Relaxed surfaces of AlCuPt2 (P4/mmm)

Miller indices refer to the conventional cell with roughly a = 2.8 Å, c = 7.0 Å. A slab's termination, or an adsorbate's site, needn't be the most stable one. Unless it was free, the lattice is the bulk crystal's, which may come from another functional.

A (102) slab (4 Al, 4 Cu and 8 Pt atoms), relaxed in r2SCAN:
16
Lattice="2.8476 0 0 0 8.8782 0 0 0 20.8516" pbc="T T F"
Al 0 7.281 7.104
Pt 1.424 0.501 7.203
Cu 0 2.755 7.153
Pt 1.424 5.129 7.213
Cu 0 0.865 9.316
Al 0 5.308 9.309
Pt 1.424 7.462 9.344
Pt 1.424 3.133 9.382
Pt 1.424 1.161 11.508
Al 0 3.315 11.543
Pt 1.424 5.49 11.47
Cu 0 7.758 11.536
Pt 1.424 3.494 13.639
Pt 1.424 8.122 13.649
Al 0 1.343 13.748
Cu 0 5.868 13.698

A (102) slab with F added as an adsorbate (8 Al, 8 Cu, 1 F and 16 Pt atoms), relaxed in r2SCAN with the first 16 atoms held:
33
Lattice="5.6952 0 0 0 8.8782 0 0 0 20.8516" pbc="T T F"
Cu 0 2.755 5.903
Cu 2.848 2.755 5.903
Al 0 7.281 5.854
Al 2.848 7.281 5.854
Pt 1.424 0.501 5.953
Pt 4.271 0.501 5.953
Pt 1.424 5.129 5.963
Pt 4.271 5.129 5.963
Cu 0 0.865 8.066
Cu 2.848 0.865 8.066
Pt 1.424 3.133 8.132
Pt 4.271 3.133 8.132
Al 0 5.308 8.059
Al 2.848 5.308 8.059
Pt 1.424 7.462 8.094
Pt 4.271 7.462 8.094
Pt 1.424 5.516 10.198
Pt 4.271 5.516 10.198
Pt 1.414 1.192 10.271
Pt 4.281 1.192 10.271
Al 0 3.317 10.304
Al 2.848 3.328 10.277
Cu 0 7.792 10.266
Cu 2.848 7.792 10.275
Pt 1.423 3.546 12.357
Pt 4.273 3.546 12.357
Cu 0 5.931 12.413
Cu 2.848 5.949 12.419
Pt 1.403 8.216 12.368
Pt 4.292 8.216 12.368
Al 2.848 1.41 12.467
Al 0 1.43 13.09
F 0 1.424 14.755

A (102) slab with F added as an adsorbate (8 Al, 8 Cu, 1 F and 16 Pt atoms), relaxed in r2SCAN with the first 16 atoms held:
33
Lattice="5.6952 0 0 0 8.8782 0 0 0 20.8516" pbc="T T F"
Cu 0 2.755 5.903
Cu 2.848 2.755 5.903
Al 0 7.281 5.854
Al 2.848 7.281 5.854
Pt 1.424 0.501 5.953
Pt 4.271 0.501 5.953
Pt 1.424 5.129 5.963
Pt 4.271 5.129 5.963
Cu 0 0.865 8.066
Cu 2.848 0.865 8.066
Pt 1.424 3.133 8.132
Pt 4.271 3.133 8.132
Al 0 5.308 8.059
Al 2.848 5.308 8.059
Pt 1.424 7.462 8.094
Pt 4.271 7.462 8.094
Pt 4.271 5.52 10.198
Pt 1.424 5.583 10.191
Cu 2.88 7.835 10.229
Cu 5.663 7.835 10.229
Pt 4.271 1.22 10.297
Al 2.852 3.353 10.277
Al 5.691 3.353 10.277
Pt 1.424 1.237 10.416
Pt 1.424 3.74 12.286
Pt 1.424 7.982 12.273
Pt 4.271 3.485 12.384
Pt 4.271 8.201 12.385
Cu 2.938 5.893 12.465
Cu 5.605 5.893 12.465
Al 0.031 1.367 12.665
Al 2.816 1.367 12.665
F 1.424 1.473 13.943

A (102) slab (8 Al, 8 Cu and 16 Pt atoms), relaxed in r2SCAN with the first 16 atoms held:
32
Lattice="5.6952 0 0 0 8.8782 0 0 0 20.8516" pbc="T T F"
Cu 0 2.755 5.903
Cu 2.848 2.755 5.903
Al 0 7.281 5.854
Al 2.848 7.281 5.854
Pt 1.424 0.501 5.953
Pt 4.271 0.501 5.953
Pt 1.424 5.129 5.963
Pt 4.271 5.129 5.963
Cu 0 0.865 8.066
Cu 2.848 0.865 8.066
Pt 1.424 3.133 8.132
Pt 4.271 3.133 8.132
Al 0 5.308 8.059
Al 2.848 5.308 8.059
Pt 1.424 7.462 8.094
Pt 4.271 7.462 8.094
Pt 1.424 5.505 10.216
Pt 4.272 5.505 10.216
Pt 1.424 1.175 10.258
Pt 4.271 1.175 10.258
Al 0 3.33 10.294
Al 2.848 3.331 10.295
Cu 0 7.775 10.28
Cu 2.848 7.775 10.28
Pt 1.424 3.506 12.39
Pt 4.272 3.506 12.39
Pt 1.424 8.129 12.397
Pt 4.271 8.129 12.397
Al 0 1.353 12.496
Al 2.848 1.353 12.498
Cu 0 5.875 12.457
Cu 2.848 5.875 12.457
